Relaxed point defects in HgHfSc2S6 (I41/amd)

Each is one defect in a periodic cell, named by the atoms that it adds and removes. Nearby atoms may have rearranged, and its site needn't be the most stable one. Unless it was free, the lattice is the bulk crystal's, which may come from another functional.

S in place of one Hg atom (Hf8Hg7S49Sc16, charge +2), loosely relaxed in r2SCAN:
80
Lattice="-7.6199 -7.6199 0 7.6199 -7.6199 0 -3.8099 -3.8099 15.944" pbc="T T T"
Hf 0.001 -7.622 0.023
Hf -0.003 -3.806 0.025
S -1.743 -5.716 0.093
S 1.74 -5.714 0.094
Hg -3.81 -9.518 1.611
Hg 3.807 -9.522 1.614
S -0.003 -15.123 2.405
Sc -1.765 -13.327 2.427
Sc 1.763 -13.329 2.432
S 0.003 -11.531 2.401
S -0.001 -7.499 2.541
S -0.003 -3.928 2.544
Sc -1.805 -5.716 2.692
Sc 1.804 -5.711 2.695
S -3.753 -11.675 2.825
S -3.872 -7.369 2.829
S 3.871 -7.365 2.824
S -3.868 -4.057 2.824
S -1.699 -13.33 5.144
S 1.696 -13.33 5.142
S -2.214 -5.717 5.282
S 2.214 -5.714 5.285
Sc -3.878 -11.246 5.365
Sc 3.879 -11.246 5.362
Sc -3.743 -7.807 5.367
Sc 3.744 -7.806 5.361
S -5.616 -9.507 5.471
S -2.004 -9.545 5.47
S 2.006 -9.547 5.464
S 5.614 -9.505 5.468
S -0.002 -13.327 6.226
Hg -0.001 -5.713 6.429
S -3.797 -11.273 7.936
S 3.797 -11.276 7.932
S -3.823 -7.776 7.938
S 3.824 -7.772 7.932
S -7.622 -11.266 8.017
S 0.004 -11.184 8.012
Hf -9.528 -9.535 8.021
Hf -5.713 -9.537 8.025
Hf -1.907 -9.513 8.022
Hf 1.911 -9.51 8.015
S -7.621 -7.867 8.019
S 0.002 -7.785 8.016
Hg -3.809 -13.331 9.634
Hg -3.808 -5.708 9.629
S -9.44 -9.523 10.49
S -5.811 -9.526 10.495
S -1.804 -9.53 10.492
S 1.825 -9.527 10.483
Sc -7.632 -11.322 10.647
Sc 0.012 -11.313 10.648
Sc -7.624 -7.739 10.648
Sc 0.012 -7.733 10.648
S -5.976 -13.326 10.709
S -1.633 -13.326 10.699
S 1.64 -13.345 10.706
S -1.643 -5.727 10.71
S -0.013 -15.002 13.194
S -7.638 -11.67 13.197
S 0.01 -11.668 13.193
S 0.017 -7.384 13.196
Sc -5.612 -13.295 13.285
Sc -2.012 -13.299 13.279
Sc -5.608 -5.751 13.285
Sc -2.009 -5.758 13.285
S -3.816 -15.09 13.368
S -3.805 -3.96 13.371
S -3.81 -11.506 13.467
S -3.812 -7.545 13.471
Hg -7.506 -9.526 14.347
Hg -0.112 -9.526 14.355
Hf -3.804 -15.215 15.834
Hf -3.814 -3.833 15.838
S -5.535 -17.138 15.855
S -2.084 -17.145 15.859
S -5.553 -13.326 15.908
S -2.062 -13.323 15.904
S -5.556 -5.721 15.911
S -2.07 -5.72 15.91

S in place of one Hg atom (Hf8Hg7S49Sc16, charge +1, atomic moments summing to 0.7 μB), relaxed in r2SCAN:
80
Lattice="-7.6199 -7.6199 0 7.6199 -7.6199 0 -3.8099 -3.8099 15.944" pbc="T T T"
Hf 0.003 -7.625 0.022
Hf -0.003 -3.803 0.023
S -1.737 -5.717 0.087
S 1.737 -5.712 0.089
Hg -3.811 -9.522 1.606
Hg 3.81 -9.523 1.609
S -0.003 -15.128 2.398
Sc -1.773 -13.33 2.438
Sc 1.774 -13.332 2.44
S 0.003 -11.534 2.399
S -0.001 -7.504 2.538
S -0.003 -3.924 2.539
Sc -1.805 -5.717 2.694
Sc 1.801 -5.712 2.697
S -3.77 -11.674 2.805
S -3.853 -7.374 2.807
S 3.852 -7.369 2.803
S -3.851 -4.056 2.801
S -1.767 -13.335 5.092
S 1.771 -13.335 5.09
S -2.225 -5.716 5.278
S 2.225 -5.711 5.281
Sc -3.833 -11.248 5.369
Sc 3.835 -11.249 5.362
Sc -3.785 -7.8 5.37
Sc 3.786 -7.798 5.365
S -5.613 -9.533 5.487
S -2.006 -9.515 5.488
S 2.008 -9.517 5.483
S 5.612 -9.53 5.483
S 0.001 -13.329 6.112
Hg -0.002 -5.715 6.413
S -3.789 -11.267 7.947
S 3.788 -11.271 7.94
S -3.831 -7.782 7.947
S 3.831 -7.778 7.942
S -7.623 -11.283 8.025
Hf -9.51 -9.529 8.038
Hf -5.734 -9.529 8.043
Hf -1.887 -9.521 8.044
Hf 1.889 -9.519 8.038
S 0.002 -7.766 8.025
S 0.002 -11.173 8.06
S -7.623 -7.877 8.057
Hg -3.797 -13.335 9.613
Hg -3.821 -5.71 9.608
S -9.446 -9.548 10.516
S -5.808 -9.549 10.522
S -1.814 -9.504 10.524
S 1.83 -9.497 10.516
Sc -7.631 -11.329 10.648
Sc 0.012 -11.285 10.642
Sc -7.627 -7.76 10.638
S -5.968 -13.327 10.713
S -1.63 -13.322 10.709
S 1.634 -13.343 10.711
Sc 0.008 -7.724 10.651
S -1.654 -5.725 10.714
S -0.01 -15.001 13.199
S -7.635 -11.676 13.206
S 0.012 -11.667 13.201
S 0.015 -7.375 13.207
Sc -5.607 -13.298 13.279
Sc -2.008 -13.299 13.273
Sc -2.013 -5.753 13.28
Sc -5.609 -5.747 13.276
S -3.81 -15.091 13.368
S -3.808 -3.957 13.368
S -3.807 -11.505 13.466
S -3.814 -7.545 13.467
Hg -7.507 -9.526 14.341
Hg -0.112 -9.524 14.346
Hf -3.805 -15.217 15.841
Hf -3.813 -3.83 15.841
S -5.534 -17.14 15.852
S -2.085 -17.147 15.853
S -5.55 -13.327 15.903
S -2.064 -13.325 15.9
S -5.555 -5.722 15.902
S -2.07 -5.721 15.903

S in place of one Sc atom (Hf8Hg8S49Sc15, charge +1), loosely relaxed in r2SCAN:
80
Lattice="-7.6199 -7.6199 0 7.6199 -7.6199 0 -3.8099 -3.8099 15.944" pbc="T T T"
S -1.737 -13.34 0.035
S 1.725 -13.339 0.032
Hf -0.03 -7.637 0.003
S -1.743 -5.723 0.039
S 1.723 -5.721 0.043
Hg -3.825 -9.517 1.525
Hg 3.801 -9.524 1.561
S -0.006 -15.127 2.493
S -0.012 -11.533 2.487
S -0.01 -7.51 2.498
S -0.01 -3.921 2.494
Sc -1.805 -13.328 2.658
Sc 1.788 -13.323 2.651
S -3.827 -7.389 2.746
S 3.805 -7.379 2.747
Sc -1.813 -5.716 2.657
Sc 1.793 -5.704 2.668
S -3.816 -11.647 2.754
S -3.82 -4.035 2.762
S -2.145 -13.306 5.238
S -5.498 -5.686 5.237
S -2.176 -5.714 5.24
S 2.155 -5.71 5.243
Sc -3.837 -11.316 5.32
Sc 3.818 -11.32 5.328
Sc -3.878 -7.704 5.305
Sc 3.855 -7.705 5.306
S -2.013 -9.492 5.399
S 1.995 -9.493 5.405
S -5.624 -9.529 5.482
S 5.602 -9.528 5.482
Hg -0.013 -13.328 6.436
Hg -0.013 -5.632 6.359
Hf -1.87 -9.43 7.8
Hf 1.859 -9.427 7.809
S -3.797 -7.765 7.932
S 3.785 -7.763 7.933
Hf -1.932 -17.126 7.997
S -7.627 -11.231 8.021
S -3.737 -11.191 7.963
S 3.726 -11.188 7.968
Hf -5.697 -9.511 7.996
S -7.623 -7.784 8.034
S -0.007 -7.771 7.998
S -0.006 -11.2 8.057
Hg -3.852 -13.265 9.627
Hg -3.774 -5.649 9.62
S -9.433 -9.514 10.49
S -5.817 -9.516 10.491
Sc -7.629 -11.338 10.636
Sc -7.621 -7.755 10.637
S -5.987 -13.306 10.703
S -1.667 -13.339 10.711
S 1.663 -13.344 10.711
Sc 0.003 -11.434 10.668
S -1.658 -9.396 10.653
S 1.652 -9.392 10.652
S -1.642 -5.691 10.705
S -0.008 -8.125 10.826
S -0.008 -7.563 12.971
S -0.008 -15.038 13.209
Sc -5.551 -13.309 13.185
S -7.628 -11.739 13.217
S -0.003 -11.687 13.207
Sc -2.083 -5.7 13.188
Sc -1.998 -13.356 13.298
Sc -5.632 -5.743 13.303
S -3.799 -15.138 13.421
S -3.783 -11.535 13.432
S -3.834 -7.527 13.427
S -3.85 -3.922 13.429
Hg -7.619 -9.58 14.364
Hg -0.01 -9.58 14.491
S -5.574 -13.358 15.839
S -2.063 -5.742 15.838
Hf -3.814 -15.236 15.927
S -2.088 -13.335 15.909
Hf -11.411 -11.443 15.942
Hf -3.823 -7.618 15.938
S -5.544 -5.715 15.91

S in place of one Sc atom (Hf8Hg8S49Sc15, charge -1), loosely relaxed in r2SCAN:
80
Lattice="-7.6199 -7.6199 0 7.6199 -7.6199 0 -3.8099 -3.8099 15.944" pbc="T T T"
Hf -0.025 -11.394 0.037
Hf 0.109 -7.524 0.012
Hf 7.513 -7.53 0.027
S 1.709 -13.291 0.051
S -1.761 -13.248 0.051
S -1.617 -9.377 0.062
S -1.727 -5.684 0.052
S 1.761 -5.617 0.063
Hf 0 -3.789 0.09
S 1.614 -1.785 0.124
Hg -3.765 -9.546 1.456
Hg 3.788 -9.514 1.577
S -0.039 -15.075 2.537
S 0.009 -11.498 2.532
S 0.033 -7.482 2.527
Sc -1.818 -13.281 2.646
Sc 1.803 -5.687 2.649
S -0.032 -3.906 2.573
Sc 1.788 -13.311 2.656
S -3.837 -7.386 2.697
S 3.816 -7.367 2.742
Sc -1.808 -5.737 2.657
S -3.802 -4.047 2.738
S -3.831 -11.625 2.761
S -2.171 -13.35 5.226
Sc -3.868 -7.764 5.226
S -2.18 -5.766 5.209
S -5.474 -5.733 5.226
S 2.171 -5.744 5.227
Sc -3.854 -11.352 5.319
Sc 3.838 -11.341 5.309
S -2.062 -9.561 5.295
Sc 3.825 -7.782 5.302
S 2.071 -9.586 5.392
S -5.656 -9.564 5.467
S 5.642 -9.558 5.48
Hg -0.009 -5.712 6.309
Hg -0.018 -13.453 6.351
Hf -1.846 -9.513 7.728
S 0.008 -7.903 7.692
S -3.8 -7.825 7.844
S -3.764 -11.27 7.948
S -0.025 -11.306 7.945
S 3.825 -11.314 7.928
Hf 1.856 -9.531 7.939
S 3.821 -7.831 7.924
S -7.608 -11.319 8.027
Hf -5.687 -9.586 7.964
S -7.611 -7.841 8.027
Hf -1.918 -1.95 7.985
Hg -3.761 -5.804 9.496
Hg -3.9 -13.427 9.704
S 1.733 -9.563 10.387
S -1.855 -9.435 10.397
Sc 0.061 -11.325 10.535
S -9.394 -9.598 10.489
S -5.807 -9.546 10.473
Sc -7.547 -11.379 10.633
Sc -7.622 -7.761 10.629
S 1.699 -13.374 10.702
S -1.655 -13.336 10.676
S -0.532 -7.848 10.744
S -6.017 -13.38 10.836
S -1.668 -5.961 10.87
S 0.008 -11.63 13.125
S 0.005 -14.955 13.192
S -7.652 -11.591 13.198
Sc -2.043 -13.315 13.272
Sc -5.56 -5.71 13.288
Sc -5.629 -13.261 13.354
S -3.836 -15.077 13.462
S -3.777 -11.483 13.45
S -3.784 -7.487 13.506
Sc -1.985 -5.706 13.486
S -3.795 -3.903 13.462
Hg 0.027 -9.353 13.682
S 0.04 -7.094 14.138
Hg -7.636 -9.464 14.425
S -2.043 -13.302 15.88
S -5.58 -5.681 15.897

S in place of one Hf atom (Hf7Hg8S49Sc16, charge -2), relaxed in r2SCAN:
80
Lattice="-7.6199 -7.6199 0 7.6199 -7.6199 0 -3.8099 -3.8099 15.944" pbc="T T T"
S -1.713 -5.628 0.038
S 1.71 -13.172 0.084
S -2.065 -12.643 0.12
Hf -0.006 -11.38 0.052
S 1.82 -5.743 0.054
S -1.675 -1.928 0.142
S 6.863 -7.74 0.717
Hg -3.866 -9.601 1.469
Hg 3.73 -9.606 1.507
Sc -1.861 -13.454 2.484
S 0.004 -7.514 2.506
S 0.034 -3.951 2.531
Sc 1.842 -13.335 2.558
S -0.017 -11.632 2.564
Sc -1.782 -5.737 2.625
S -7.656 -7.703 2.657
S -3.79 -7.437 2.74
Sc 1.812 -5.729 2.673
S -3.828 -11.669 2.835
S 3.766 -7.463 2.756
S -3.799 -4.065 2.799
S -2.164 -13.375 5.175
S -5.485 -5.761 5.2
S -2.168 -5.744 5.233
Sc 3.796 -11.351 5.342
Sc -3.795 -11.343 5.33
Sc -3.817 -7.767 5.293
Sc 3.823 -7.766 5.312
S 2.166 -5.748 5.267
S -5.619 -9.551 5.472
S 2.008 -9.557 5.462
S 5.61 -9.565 5.474
S -2 -9.542 5.469
Hg -0.029 -13.354 6.33
Hg -0.013 -5.713 6.351
S -3.806 -11.258 7.949
S 3.807 -11.282 7.945
S -3.807 -7.789 7.932
S 3.813 -7.812 7.929
S -7.604 -11.26 8.006
S -0.012 -11.272 7.995
Hf 1.904 -9.553 7.961
Hf -5.703 -9.507 7.971
Hf -1.915 -9.509 7.964
S -7.635 -7.805 8.014
S 0.017 -7.81 7.988
Hf -1.901 -1.931 7.976
Hg -3.803 -13.344 9.572
Hg -3.807 -5.667 9.766
S 1.813 -9.557 10.456
S -9.436 -9.55 10.472
S -5.812 -9.521 10.474
S -1.794 -9.525 10.468
Sc -7.609 -11.312 10.636
Sc -0.012 -11.314 10.611
Sc 0.032 -7.745 10.62
S -1.586 -5.735 10.646
S 1.591 -13.371 10.657
S -5.952 -13.325 10.702
S -1.652 -13.348 10.708
Sc -7.641 -7.77 10.667
S 0.014 -7.367 13.113
S -3.821 -4.013 13.117
S 0.019 -15 13.208
S 0.005 -11.675 13.176
S -7.612 -11.611 13.176
Sc -5.622 -13.294 13.312
Sc -2.018 -13.348 13.297
Sc -5.523 -5.656 13.253
Sc -2.056 -5.664 13.296
S -3.782 -11.517 13.409
S -3.824 -15.084 13.455
S -3.828 -7.528 13.46
Hg 0.224 -9.547 14.264
Hg -7.767 -9.525 14.492
S -1.972 -5.844 15.826
S -2.088 -13.241 15.891
S -5.54 -13.149 15.901
Hf -3.816 -11.351 15.918
Hf -3.592 -7.642 15.94

S in place of one Hf atom (Hf7Hg8S49Sc16, charge -1, atomic moments summing to 0.7 μB), loosely relaxed in r2SCAN:
80
Lattice="-7.6199 -7.6199 0 7.6199 -7.6199 0 -3.8099 -3.8099 15.944" pbc="T T T"
Hf 0.004 -11.459 0.016
S -1.733 -5.705 0.027
S 1.713 -13.247 0.083
S -1.888 -13.045 0.13
S 1.786 -5.789 0.056
S -1.632 -1.864 0.054
S 7.323 -7.882 0.427
Hg -3.874 -9.498 1.452
Hg 3.747 -9.5 1.584
S -0.136 -15.252 2.469
S -0.006 -7.514 2.523
S 0.007 -3.943 2.486
Sc 1.834 -13.302 2.573
Sc -1.899 -13.193 2.642
S 0.016 -11.548 2.558
Sc -1.788 -5.727 2.623
S -3.824 -7.402 2.749
Sc 1.79 -5.718 2.681
S -3.791 -4.03 2.749
S -3.88 -11.587 2.829
S 3.815 -7.362 2.764
S -2.159 -13.333 5.237
S -5.494 -5.734 5.186
S -2.171 -5.724 5.22
Sc 3.798 -11.324 5.321
Sc -3.825 -7.744 5.316
Sc 3.815 -7.744 5.326
S 2.149 -5.729 5.263
Sc -3.834 -11.311 5.365
S -5.636 -9.52 5.488
S -2.024 -9.529 5.476
S 2.01 -9.532 5.459
S 5.607 -9.537 5.47
Hg 0.002 -13.333 6.392
Hg -0.027 -5.703 6.371
S 3.803 -11.277 7.927
S -3.815 -7.775 7.937
S 3.806 -7.801 7.935
S -7.613 -11.25 8.014
S -0.019 -11.259 8.011
S -3.818 -11.247 7.968
Hf -5.712 -9.5 7.99
Hf -1.92 -9.503 7.976
Hf 1.902 -9.544 7.966
S -7.641 -7.794 8.028
S 0.01 -7.803 7.993
Hf -1.911 -1.923 7.981
Hg -3.804 -13.351 9.587
Hg -3.816 -5.681 9.722
S 1.813 -9.551 10.459
S -9.44 -9.543 10.478
S -5.824 -9.517 10.489
S -1.8 -9.518 10.475
Sc -7.617 -11.309 10.642
Sc -0.015 -11.308 10.632
Sc 0.029 -7.75 10.619
S -1.599 -5.735 10.642
S 1.596 -13.355 10.666
S -5.961 -13.328 10.705
S -1.656 -13.34 10.724
Sc -7.645 -7.758 10.673
S 0.016 -7.395 13.134
S 0.021 -15 13.228
S -7.62 -11.658 13.187
S 0 -11.663 13.191
Sc -5.536 -5.652 13.25
Sc -2.064 -5.705 13.249
S -3.805 -4.012 13.233
Sc -5.616 -13.334 13.297
Sc -2.004 -13.343 13.309
S -3.808 -15.114 13.448
S -3.802 -11.546 13.438
S -3.85 -7.556 13.424
Hg 0.13 -9.523 14.344
Hg -7.768 -9.541 14.425
S -1.957 -5.951 15.797
S -5.54 -13.289 15.907
S -2.076 -13.3 15.913
Hf -3.829 -11.433 15.941
Hf -3.666 -7.722 15.892

Hg in place of one S atom (Hf8Hg9S47Sc16, charge +2), loosely relaxed in r2SCAN:
80
Lattice="-7.6199 -7.6199 0 7.6199 -7.6199 0 -3.8099 -3.8099 15.944" pbc="T T T"
Hf 0 -7.623 0.004
S -1.707 -13.439 0.112
S 1.706 -13.439 0.112
S -1.737 -5.724 0.06
S 1.736 -5.725 0.06
Hg -3.764 -9.436 1.458
Hg 3.761 -9.436 1.459
S -0.002 -11.62 2.532
S -0.001 -7.494 2.522
S 0.002 -3.874 2.498
Sc -1.991 -13.149 2.697
Sc 1.987 -13.146 2.698
Sc -1.785 -5.709 2.684
Sc 1.787 -5.707 2.685
S -3.885 -11.556 2.755
S -3.84 -7.357 2.758
S 3.839 -7.36 2.762
S -3.736 -3.936 2.755
Hg -7.625 -8.184 3.014
S -2.153 -13.319 5.221
S -5.464 -5.694 5.222
S -2.15 -5.701 5.236
S 2.151 -5.701 5.238
Sc -3.79 -7.727 5.344
Sc -3.837 -11.283 5.367
Sc 3.84 -11.279 5.366
Sc 3.793 -7.724 5.351
S -5.637 -9.486 5.459
S -2.017 -9.526 5.475
S 2.019 -9.525 5.474
S 5.638 -9.481 5.458
Hg 0 -13.27 6.407
Hg -0.001 -5.719 6.397
S 3.83 -11.25 7.945
S -3.827 -11.248 7.947
S -3.813 -7.781 7.937
S 3.814 -7.781 7.943
Hf -1.893 -17.127 7.997
S -7.618 -11.249 8.013
S 0 -11.25 8.026
Hf -5.727 -9.508 8
Hf -1.912 -9.518 7.986
Hf 1.915 -9.518 7.983
S -7.621 -7.766 8.007
S 0.004 -7.794 8.018
Hg -3.812 -13.339 9.601
Hg -3.808 -5.727 9.583
S -9.43 -9.532 10.484
S -5.82 -9.521 10.488
S -1.804 -9.526 10.487
S 1.812 -9.539 10.486
Sc -7.617 -11.31 10.623
Sc -0.009 -11.308 10.634
Sc -7.634 -7.751 10.616
Sc 0.017 -7.761 10.62
S -5.97 -13.34 10.724
S -1.653 -13.34 10.724
S 1.644 -13.347 10.704
S -1.641 -5.73 10.703
S -0.02 -15.055 13.217
S -7.629 -11.705 13.205
S 0.006 -11.707 13.213
S 0.025 -7.432 13.222
Sc -5.656 -5.809 13.234
Sc -1.964 -5.811 13.231
Sc -5.603 -13.357 13.279
Sc -2.015 -13.359 13.28
S -3.806 -3.93 13.279
S -3.812 -7.56 13.431
S -3.81 -15.186 13.467
S -3.807 -11.56 13.458
Hg -7.624 -9.579 14.402
Hg 0.005 -9.578 14.4
Hf -3.81 -3.853 15.61
Hf -3.811 -15.301 15.936
S -5.519 -13.379 15.913
S -2.101 -13.38 15.912
Hf -3.809 -7.651 15.912
S -5.513 -5.693 15.891
S -2.105 -5.694 15.889

Hg in place of one Sc atom (Hf8Hg9S48Sc15, charge -1), relaxed in r2SCAN:
80
Lattice="-7.6199 -7.6199 0 7.6199 -7.6199 0 -3.8099 -3.8099 15.944" pbc="T T T"
Hf -0.018 -15.218 0.002
S -1.73 -13.31 0.05
S 1.727 -13.317 0.043
Hf -0.003 -11.407 0.001
Hf 0.02 -7.596 -0.001
S -1.725 -5.699 0.036
S 1.732 -5.692 0.044
Hf 0.006 -3.789 -0.001
Hg -3.812 -9.514 1.547
Hg 3.808 -9.512 1.569
S -0.005 -15.113 2.509
S 0.004 -11.519 2.504
S 0.007 -7.5 2.503
S -0.006 -3.905 2.501
Sc -1.796 -13.317 2.659
Sc 1.796 -13.32 2.66
S -3.814 -11.655 2.726
S -3.815 -7.374 2.734
S 3.814 -7.368 2.736
Sc -1.797 -5.713 2.652
Sc 1.796 -5.698 2.654
S -3.804 -4.043 2.725
S -2.158 -13.325 5.219
S -5.457 -5.706 5.219
S -2.149 -5.712 5.206
S 2.152 -5.713 5.208
Sc -3.828 -11.302 5.308
Sc 3.829 -11.299 5.308
Sc -3.806 -7.735 5.319
Sc 3.817 -7.735 5.319
S -5.623 -9.51 5.448
S -2.037 -9.535 5.423
S 2.04 -9.533 5.422
S 5.628 -9.511 5.449
Hg 0.002 -13.357 6.349
Hg 0.001 -5.771 6.377
S -3.826 -11.263 7.895
S 3.828 -11.265 7.893
Hf -1.892 -9.501 7.948
Hf 1.892 -9.498 7.946
S -3.81 -7.778 7.924
S 0.002 -7.833 7.921
S 3.813 -7.778 7.924
S -7.618 -11.261 7.978
S 0.001 -11.257 7.957
Hf -5.703 -9.526 7.957
Hf 5.704 -9.529 7.958
S -7.619 -7.793 8.001
Hg -3.836 -13.267 9.678
Hg -3.781 -5.643 9.674
S -1.932 -9.694 10.432
S 1.936 -9.698 10.431
S -9.424 -9.542 10.461
S -5.815 -9.542 10.46
Sc -7.621 -11.327 10.59
Sc -0.001 -11.297 10.55
Sc -7.619 -7.772 10.609
S -1.628 -13.366 10.694
S 1.63 -13.367 10.693
S -5.994 -13.346 10.728
S -1.626 -5.726 10.73
Hg 0.008 -8.005 10.898
S 0.002 -14.998 13.188
S 0.001 -11.651 13.16
S -7.622 -11.621 13.18
Sc -5.606 -13.293 13.276
Sc -2.008 -13.327 13.265
Sc -5.609 -5.708 13.263
Sc -2.015 -5.674 13.275
S -3.817 -15.108 13.443
S -3.789 -11.517 13.443
S -3.805 -7.489 13.439
S -3.827 -3.895 13.446
S 0.002 -7.279 13.471
Hg 0.008 -9.536 14.328
Hg -7.622 -9.505 14.4
S -5.52 -13.295 15.914
S -2.066 -13.321 15.892
S -5.55 -5.701 15.893
S -2.097 -5.675 15.913

Hg in place of one Hf atom (Hf7Hg9S48Sc16, charge -2), relaxed in r2SCAN:
80
Lattice="-7.6199 -7.6199 0 7.6199 -7.6199 0 -3.8099 -3.8099 15.944" pbc="T T T"
Hf 0.002 -11.398 0.03
Hg 7.594 -7.633 0.006
S -1.741 -5.784 0.048
S 1.738 -5.784 0.047
S -1.877 -13.009 0.101
S 1.872 -13.014 0.103
Hg -3.856 -9.539 1.51
Hg 3.853 -9.542 1.516
S -0.002 -15.112 2.508
S 0 -7.52 2.524
S -0.002 -3.96 2.502
Sc -1.794 -13.319 2.605
Sc 1.795 -13.321 2.606
S 0.003 -11.522 2.556
Sc -1.801 -5.732 2.642
Sc 1.801 -5.727 2.642
S -3.835 -11.65 2.814
S -3.814 -7.414 2.753
S 3.815 -7.41 2.75
S -3.786 -4.033 2.814
S -2.172 -13.342 5.237
S -5.451 -5.724 5.239
S -2.166 -5.735 5.246
S 2.164 -5.735 5.247
Sc -3.819 -11.32 5.32
Sc 3.811 -11.322 5.32
Sc -3.818 -7.753 5.303
Sc 3.818 -7.754 5.299
S -5.625 -9.531 5.477
S -2.011 -9.532 5.472
S 2.008 -9.534 5.468
S 5.62 -9.534 5.473
Hg -0.002 -13.342 6.309
Hg -0.002 -5.712 6.345
S -3.813 -11.254 7.944
S 3.813 -11.26 7.942
S -3.81 -7.79 7.934
S 3.809 -7.793 7.928
S -7.619 -11.257 8.014
S 0 -11.261 8.008
Hf -5.714 -9.519 7.973
Hf -1.906 -9.526 7.97
Hf 1.905 -9.532 7.967
S -7.623 -7.792 7.999
S 0.003 -7.798 7.998
Hf -1.906 -1.906 7.97
Hg -3.809 -13.338 9.598
Hg -3.808 -5.709 9.632
S -9.43 -9.518 10.467
S -5.819 -9.517 10.472
S -1.799 -9.519 10.468
S 1.814 -9.52 10.464
Sc -7.628 -11.298 10.643
Sc 0.008 -11.299 10.639
Sc -7.621 -7.729 10.622
Sc 0.008 -7.731 10.621
S -5.974 -13.317 10.696
S -1.644 -13.317 10.695
S 1.64 -13.328 10.702
S -1.639 -5.709 10.707
S -0.027 -15.022 13.128
S 0.025 -7.4 13.128
S -7.623 -11.641 13.192
S 0.003 -11.641 13.189
Sc -5.608 -13.325 13.301
Sc -2.011 -13.322 13.3
Sc -5.607 -5.735 13.333
Sc -2.016 -5.73 13.339
S -3.809 -15.097 13.436
S -3.809 -11.531 13.415
S -3.81 -7.53 13.383
S -3.812 -3.943 13.442
Hg -7.669 -9.512 14.433
Hg 0.045 -9.511 14.428
S -5.69 -6.047 15.838
S -1.934 -6.045 15.839
S -5.551 -13.274 15.894
S -2.067 -13.273 15.893
Hf -3.811 -11.436 15.941
Hf -3.809 -7.657 15.908

Hg in place of one Hf atom (Hf7Hg9S48Sc16, charge -1, atomic moments summing to 0.7 μB), loosely relaxed in r2SCAN:
80
Lattice="-7.6199 -7.6199 0 7.6199 -7.6199 0 -3.8099 -3.8099 15.944" pbc="T T T"
Hf 0.01 -11.388 0.034
Hf 0 -7.621 -0.001
Hg 7.609 -7.628 0.004
S -1.751 -5.783 0.047
S 1.747 -5.775 0.048
S -1.866 -13.023 0.108
S 1.873 -13.014 0.113
Hg -3.869 -9.534 1.502
Hg 3.869 -9.539 1.512
S -0.003 -15.103 2.496
S 0 -7.524 2.519
S -0.001 -3.966 2.493
Sc -1.807 -13.31 2.626
Sc 1.806 -13.307 2.628
S -0.001 -11.515 2.556
S -3.819 -7.412 2.749
S 3.819 -7.409 2.744
Sc -1.809 -5.737 2.652
Sc 1.809 -5.734 2.652
S -3.841 -11.645 2.804
S -3.784 -4.03 2.809
S -2.172 -13.34 5.236
S -5.453 -5.724 5.24
S -2.164 -5.737 5.243
S 2.163 -5.736 5.243
Sc -3.82 -11.317 5.332
Sc 3.814 -11.322 5.334
Sc -3.817 -7.756 5.314
Sc 3.819 -7.756 5.31
S -5.628 -9.532 5.476
S -2.009 -9.534 5.471
S 2.009 -9.536 5.467
S 5.624 -9.534 5.472
Hg -0.003 -13.338 6.321
Hg -0.001 -5.711 6.348
S -3.814 -11.254 7.947
S 3.813 -11.259 7.947
S -3.811 -7.793 7.936
S 3.81 -7.794 7.93
S -7.62 -11.26 8.012
S 0 -11.261 8.006
Hf -5.716 -9.521 7.976
Hf -1.904 -9.526 7.972
Hf 1.903 -9.53 7.967
S -7.624 -7.792 7.994
S 0.003 -7.796 7.994
Hf -1.904 -1.906 7.971
Hg -3.81 -13.34 9.593
Hg -3.808 -5.714 9.619
S -9.435 -9.518 10.471
S -5.82 -9.517 10.475
S -1.801 -9.518 10.472
S 1.817 -9.52 10.467
Sc -7.63 -11.296 10.631
Sc 0.006 -11.296 10.627
Sc -7.625 -7.73 10.607
Sc 0.009 -7.734 10.609
S -5.974 -13.316 10.698
S -1.647 -13.315 10.698
S 1.642 -13.329 10.7
S -1.64 -5.712 10.704
S -0.027 -15.025 13.132
S 0.029 -7.407 13.136
S -7.63 -11.644 13.196
S 0.009 -11.642 13.192
Sc -5.619 -13.319 13.289
Sc -2.001 -13.316 13.29
Sc -5.616 -5.747 13.311
Sc -2.004 -5.742 13.314
S -3.809 -15.088 13.447
S -3.81 -11.53 13.424
S -3.809 -7.538 13.385
S -3.81 -3.951 13.455
Hg -7.684 -9.515 14.431
Hg 0.058 -9.519 14.435
S -5.686 -6.041 15.829
S -1.948 -6.029 15.833
S -5.555 -13.276 15.893
S -2.062 -13.268 15.894
Hf -3.82 -7.671 15.906
